Relaxed point defects in HfTaN2 (Pbcm)

Each is one defect in a periodic cell, named by the atoms that it adds and removes. Nearby atoms may have rearranged, and its site needn't be the most stable one. Unless it was free, the lattice is the bulk crystal's, which may come from another functional.

One interstitial Se atom (Hf16N32SeTa16), relaxed in r2SCAN with the lattice free:
65
Lattice="-6.147 -5.3314 -5.4893 6.1448 -5.3317 -5.4864 -6.1444 -5.4687 5.6184" pbc="T T T"
N -2.356 -11.559 -8.331
N -0.844 -9.301 -8.314
Hf 0.658 -8.391 -7.041
Ta -3.842 -11.162 -6.872
Hf -0.852 -11.136 -6.864
Ta -2.375 -8.492 -6.892
N -2.395 -12.115 -5.551
N 3.78 -6.622 -5.568
N -5.363 -12.085 -5.502
N -3.85 -9.377 -5.5
N -0.855 -9.378 -5.495
N -5.369 -6.694 -5.517
N -2.362 -6.725 -5.479
N 0.775 -6.651 -5.523
Hf -5.395 -4.882 -4.193
Hf 0.716 -4.805 -4.181
Ta 3.782 -4.715 -4.225
Hf -6.929 -12.989 -4.107
Ta -3.845 -12.993 -4.111
Hf -5.392 -10.325 -4.112
Ta -2.385 -10.3 -4.129
Ta -3.86 -7.575 -4.128
Hf -0.824 -7.605 -4.142
Hf -6.984 -7.539 -4.092
Ta -2.395 -4.861 -4.139
Ta 2.303 -7.177 -3.999
N -3.841 -3.959 -2.856
N -5.405 -6.73 -2.767
N -2.366 -6.743 -2.761
N 0.704 -6.62 -2.752
N -0.844 -4.013 -2.808
N 2.274 -3.94 -2.794
N -5.343 -12.108 -2.709
N -2.387 -12.095 -2.722
N -3.84 -9.436 -2.732
N -0.878 -9.426 -2.71
N -8.529 -12.206 -2.645
N -6.796 -9.626 -2.607
Ta -2.266 -3.071 -1.518
Ta -8.567 -8.742 -1.417
Ta -2.364 -8.572 -1.367
Hf 0.729 -8.517 -1.367
Ta -3.883 -6.034 -1.438
Hf -0.843 -5.82 -1.366
Hf 0.736 -3.131 -1.394
Ta -3.83 -11.25 -1.339
Hf -0.841 -11.246 -1.285
Hf -5.406 -8.566 -1.341
Ta -10.007 -11.359 -1.217
Hf -6.964 -11.282 -1.243
N -3.867 -9.421 0.02
N -0.819 -9.423 0.01
N -5.404 -6.78 0.009
N -2.381 -6.768 0.014
N -0.83 -4.042 -0.002
N -10.003 -9.471 0.075
N -7.022 -9.469 0.053
Se -3.857 -4.022 0.068
Hf -7.008 -7.688 1.369
Ta -3.855 -7.645 1.415
Hf -5.534 -5.105 1.54
Ta -2.252 -5.121 1.603
N -2.476 -3.162 2.049
N -5.413 -6.859 2.828
N -4.064 -4.494 3.025
